Relaxed structures: Im-3m V(110) on P63mc AlN(11-20)

13 cells of V(110) on 3 of AlN(11-20), with [1-12] along [1-101]; the film is strained by +1.2% and −2.9% in the plane and +1.0% along its normal. The learned potential PET-MAD placed the film on the substrate, for up to three pairs of terminations. DFT then relaxed up to 6 Å on each side of the interface, with the rest of the substrate held and the rest of the film rigid, and the same atoms of each slab alone.

The interface (Al72N72V78), relaxed in r2SCAN+rVV10:
222
Lattice="4.9718 5.3721 0 -9.9436 5.3721 0 0 0 43.2" pbc="T T F"
N -4.349 4.478 6.863
N 0.623 4.478 6.863
N -6.837 6.269 6.862
N -1.865 6.269 6.862
N 3.107 6.269 6.862
N -4.349 9.85 6.863
Al -0.103 0.734 7.033
Al -7.559 4.64 7.03
Al -2.587 4.64 7.03
Al 2.385 4.64 7.03
Al -5.074 6.106 7.033
Al -0.103 6.106 7.033
Al -2.484 1.804 8.345
Al -4.971 3.568 8.344
Al 0.001 3.568 8.344
Al -7.456 7.176 8.345
Al -2.484 7.176 8.345
Al -4.971 8.94 8.344
N 0.591 1.79 8.383
N -1.895 3.582 8.381
N 3.077 3.582 8.381
N -4.381 7.162 8.383
N 0.591 7.162 8.383
N -1.895 8.954 8.381
N -4.394 4.468 9.937
N 0.577 4.468 9.937
N -6.881 6.277 9.938
N -1.909 6.277 9.938
N 3.063 6.277 9.938
N -4.394 9.84 9.937
Al -0.009 0.891 9.957
Al -7.466 4.482 9.956
Al -2.494 4.482 9.956
Al 2.478 4.482 9.956
Al -4.981 6.263 9.957
Al -0.009 6.263 9.957
Al -2.494 1.794 11.492
N 0.582 1.79 11.49
Al -4.98 3.579 11.492
N -1.904 3.582 11.49
Al -0.009 3.579 11.492
N 3.068 3.582 11.49
Al -7.466 7.166 11.492
N -4.39 7.162 11.49
Al -2.494 7.166 11.492
N 0.582 7.162 11.49
Al -4.98 8.951 11.492
N -1.904 8.954 11.49
Al -0.008 0.895 13.039
Al -7.466 4.477 13.039
N -4.392 4.477 13.039
Al -2.494 4.477 13.039
N 0.58 4.477 13.039
Al 2.478 4.477 13.039
N -6.878 6.267 13.039
Al -4.98 6.267 13.039
N -1.906 6.267 13.039
Al -0.008 6.267 13.039
N 3.066 6.267 13.039
N -4.392 9.849 13.039
Al -2.494 1.791 14.589
N 0.58 1.791 14.589
Al -4.98 3.581 14.589
N -1.906 3.581 14.589
Al -0.008 3.581 14.589
N 3.066 3.581 14.589
Al -7.466 7.163 14.589
N -4.392 7.163 14.589
Al -2.494 7.163 14.589
N 0.58 7.163 14.589
Al -4.98 8.954 14.589
N -1.906 8.954 14.589
Al -0.008 0.895 16.14
Al -7.466 4.477 16.14
N -4.392 4.477 16.14
Al -2.494 4.477 16.14
N 0.58 4.477 16.14
Al 2.478 4.477 16.14
N -6.878 6.267 16.14
Al -4.98 6.267 16.14
N -1.906 6.267 16.14
Al -0.008 6.267 16.14
N 3.066 6.267 16.14
N -4.392 9.849 16.14
Al -2.494 1.791 17.691
N 0.58 1.791 17.691
Al -4.98 3.581 17.691
N -1.906 3.581 17.691
Al -0.008 3.581 17.691
N 3.066 3.581 17.691
Al -7.466 7.163 17.691
N -4.392 7.163 17.691
Al -2.494 7.163 17.691
N 0.58 7.163 17.691
Al -4.98 8.954 17.691
N -1.906 8.954 17.691
Al -7.466 4.48 19.241
N -4.389 4.484 19.229
N 0.576 4.479 19.235
Al 2.476 4.476 19.234
N -1.912 6.269 19.242
Al -0.015 6.268 19.246
N 3.071 6.267 19.227
N -4.389 9.852 19.233
Al 0 0.899 19.259
Al -2.494 4.478 19.25
N -6.88 6.272 19.26
Al -4.981 6.275 19.263
Al -2.5 1.793 20.755
N 0.585 1.793 20.837
Al -4.986 3.582 20.757
N -1.909 3.576 20.817
Al -0.014 3.575 20.774
N 3.067 3.581 20.774
Al -7.458 7.165 20.828
N -4.403 7.169 20.848
Al -2.504 7.162 20.79
N 0.574 7.163 20.807
Al -4.987 8.962 20.773
N -1.906 8.953 20.791
Al -7.461 4.49 22.35
N -4.378 4.501 22.269
N 0.586 4.485 22.295
Al 2.483 4.469 22.325
N -1.901 6.222 22.305
N 3.078 6.255 22.262
N -4.366 9.884 22.287
Al -0.003 0.921 22.425
Al -2.499 4.451 22.402
N -6.884 6.275 22.402
Al -4.989 6.275 22.441
Al -0.021 6.265 22.377
Al -2.537 1.715 23.763
N 3.131 3.547 23.797
Al -5.015 3.637 23.759
Al 0.008 3.644 23.837
Al -2.464 7.103 23.832
N -1.916 8.882 23.838
Al -4.908 8.985 23.8
N -1.912 3.537 24.045
Al -7.425 7.108 24.044
N 0.573 7.196 23.952
N 0.512 1.803 24.098
N -4.372 7.075 24.103
V 3.154 4.343 25.605
V -3.333 3.556 25.749
V -7.481 4.091 25.739
V 1.159 5.962 25.741
V -1.217 1.94 25.811
V -1.185 4.737 25.817
V -5.097 5.336 25.816
V -9.398 5.661 25.762
V -0.713 7.594 25.802
V 1.038 3.095 26.037
V -3.003 6.423 26.134
V -4.813 8.065 26.072
V -7.086 6.654 26.553
V -3.534 2.086 27.867
V -1.232 3.342 27.934
V -5.403 3.707 27.917
V 1.053 4.616 27.94
V 3.356 5.861 27.872
V -0.814 6.228 27.934
V 0.655 1.719 28.047
V -3.113 4.96 27.995
V -2.745 7.898 27.997
V -4.693 9.574 28.003
V -5.01 6.618 28.139
V -6.953 8.425 28.124
V -7.375 5.269 28.207
V 1.246 6.053 30.03
V -1.453 1.948 30.052
V 0.847 3.179 30.134
V -3.324 3.534 30.073
V 3.146 4.422 30.102
V -1.038 4.799 30.098
V -9.492 5.648 30.115
V -2.917 6.419 30.128
V -0.62 7.647 30.069
V -2.547 9.303 30.126
V -5.193 5.149 30.153
V -7.161 6.883 30.204
V -4.866 8.111 30.154
V 0.684 1.699 32.213
V -3.522 2.112 32.213
V -1.228 3.352 32.213
V -5.435 3.765 32.213
V 1.067 4.591 32.213
V -3.14 5.005 32.213
V -7.347 5.418 32.213
V 3.362 5.831 32.213
V -0.845 6.244 32.213
V -5.052 6.658 32.213
V -2.757 7.897 32.213
V -6.964 8.311 32.213
V -4.67 9.55 32.213
V -1.418 1.9 34.36
V 0.877 3.14 34.36
V -3.33 3.553 34.36
V 3.171 4.379 34.36
V -1.036 4.793 34.36
V -5.243 5.206 34.36
V -9.45 5.619 34.36
V 1.259 6.032 34.36
V -2.948 6.446 34.36
V -7.155 6.859 34.36
V -0.653 7.685 34.36
V -4.86 8.098 34.36
V -2.565 9.338 34.36
V 0.686 1.691 36.355
V -3.521 2.104 36.355
V -1.226 3.344 36.355
V -5.433 3.757 36.355
V 1.069 4.584 36.355
V -3.138 4.997 36.355
V -7.345 5.41 36.355
V 3.363 5.824 36.355
V -0.843 6.237 36.355
V -5.05 6.65 36.355
V -2.756 7.89 36.355
V -6.963 8.303 36.355
V -4.668 9.543 36.355

The strained slab of Im-3m V(110) alone (V78), relaxed in r2SCAN+rVV10:
78
Lattice="4.9718 5.3721 0 -9.9436 5.3721 0 0 0 24" pbc="T T F"
V -1.459 1.916 6.824
V 0.835 3.155 6.824
V -3.372 3.569 6.824
V 3.13 4.395 6.824
V -1.077 4.808 6.824
V -5.284 5.221 6.824
V -9.491 5.635 6.824
V 1.218 6.048 6.824
V -2.989 6.461 6.824
V -7.196 6.874 6.824
V -0.694 7.701 6.824
V -4.901 8.114 6.824
V -2.607 9.354 6.824
V 0.645 1.71 8.834
V -3.562 2.123 8.834
V -1.267 3.363 8.834
V -5.474 3.776 8.834
V 1.027 4.603 8.834
V -3.18 5.016 8.834
V -7.387 5.429 8.834
V 3.322 5.843 8.834
V -0.885 6.256 8.834
V -5.092 6.669 8.834
V -2.797 7.909 8.834
V -7.004 8.322 8.834
V -4.709 9.562 8.834
V -1.459 1.918 10.956
V 0.836 3.158 10.956
V -3.371 3.571 10.956
V 3.131 4.397 10.956
V -1.076 4.811 10.956
V -5.283 5.224 10.956
V -9.49 5.637 10.956
V 1.218 6.051 10.956
V -2.989 6.464 10.956
V -7.195 6.877 10.956
V -0.694 7.703 10.956
V -4.901 8.117 10.956
V -2.606 9.356 10.956
V 0.645 1.71 13.053
V -3.562 2.123 13.053
V -1.268 3.363 13.053
V -5.474 3.776 13.053
V 1.027 4.603 13.053
V -3.18 5.016 13.053
V -7.387 5.429 13.053
V 3.322 5.843 13.053
V -0.885 6.256 13.053
V -5.092 6.669 13.053
V -2.797 7.909 13.053
V -7.004 8.322 13.053
V -4.71 9.562 13.053
V -1.458 1.911 15.2
V 0.837 3.151 15.2
V -3.37 3.564 15.2
V 3.131 4.391 15.2
V -1.076 4.804 15.2
V -5.282 5.217 15.2
V -9.489 5.631 15.2
V 1.219 6.044 15.2
V -2.988 6.457 15.2
V -7.195 6.87 15.2
V -0.693 7.697 15.2
V -4.9 8.11 15.2
V -2.605 9.35 15.2
V 0.646 1.703 17.195
V -3.56 2.116 17.195
V -1.266 3.356 17.195
V -5.473 3.769 17.195
V 1.029 4.595 17.195
V -3.178 5.008 17.195
V -7.385 5.422 17.195
V 3.324 5.835 17.195
V -0.883 6.248 17.195
V -5.09 6.662 17.195
V -2.796 7.901 17.195
V -7.002 8.314 17.195
V -4.708 9.554 17.195
